Relaxed surfaces of ScMg2S3 (P-3m1)

Miller indices refer to the conventional cell with roughly a = 3.7 Å, c = 9.0 Å. A slab's termination, or an adsorbate's site, needn't be the most stable one. Unless it was free, the lattice is the bulk crystal's, which may come from another functional.

A (10-12) slab (10 Mg, 15 S and 5 Sc atoms), relaxed in r2SCAN+rVV10:
30
Lattice="3.642 0 0 0 11.1063 0 0 0 25.3416" pbc="T T F"
S 1.821 5.625 7.321
S 1.821 1.97 7.382
S 1.821 9.401 7.42
Mg 0 0.136 7.583
Mg 0 3.82 7.569
Sc 0 7.454 7.674
Mg 1.821 2.02 9.994
Sc 1.821 5.765 9.991
Mg 1.821 9.453 10.034
S 0 0.185 10.086
S 0 3.843 10.066
S 0 7.63 10.157
Mg 0 0.218 12.644
S 1.821 2.054 12.645
Sc 0 3.941 12.671
S 1.821 5.827 12.696
Mg 0 7.663 12.698
S 1.821 9.494 12.671
S 0 0.252 15.185
S 0 4.038 15.276
Mg 1.821 5.861 15.347
S 0 7.696 15.255
Mg 1.821 9.534 15.308
Sc 1.821 2.117 15.351
Sc 0 0.427 17.668
Mg 0 4.061 17.772
Mg 0 7.745 17.759
S 1.821 9.586 17.922
S 1.821 2.256 18.02
S 1.821 5.911 17.96

A (10-13) slab (10 Mg, 15 S and 5 Sc atoms), relaxed in r2SCAN+rVV10 with the first 12 atoms held:
30
Lattice="3.642 0 0 1.821 13.1563 0 0 0 25.514" pbc="T T F"
S 1.821 4.501 10.686
Sc 3.642 6.351 11.088
S 1.821 8.201 11.49
Mg 3.642 9.994 11.833
S 1.821 11.795 12.184
Mg 1.821 0.439 12.534
S 3.642 2.233 12.877
Sc 1.821 4.083 13.279
S 3.642 5.933 13.681
Mg 1.821 7.726 14.024
S 3.642 9.527 14.375
Mg 1.821 11.327 14.726
Mg 1.821 1.354 7.46
S 3.642 3.26 7.722
Mg 1.821 4.956 8.235
S 3.642 6.813 8.428
Sc 1.821 8.543 9.039
S 3.642 10.417 9.231
Mg 1.821 12.239 9.494
S 1.821 0.892 10.029
Mg 3.642 2.698 10.229
S 3.642 13.155 15.035
Sc 3.642 1.899 15.553
S 1.821 3.726 15.894
Mg 3.642 5.488 16.142
S 1.821 7.23 16.646
Mg 3.642 9.021 16.816
S 1.821 10.778 17.317
Sc 3.642 12.721 17.5
S 3.642 1.126 18.006
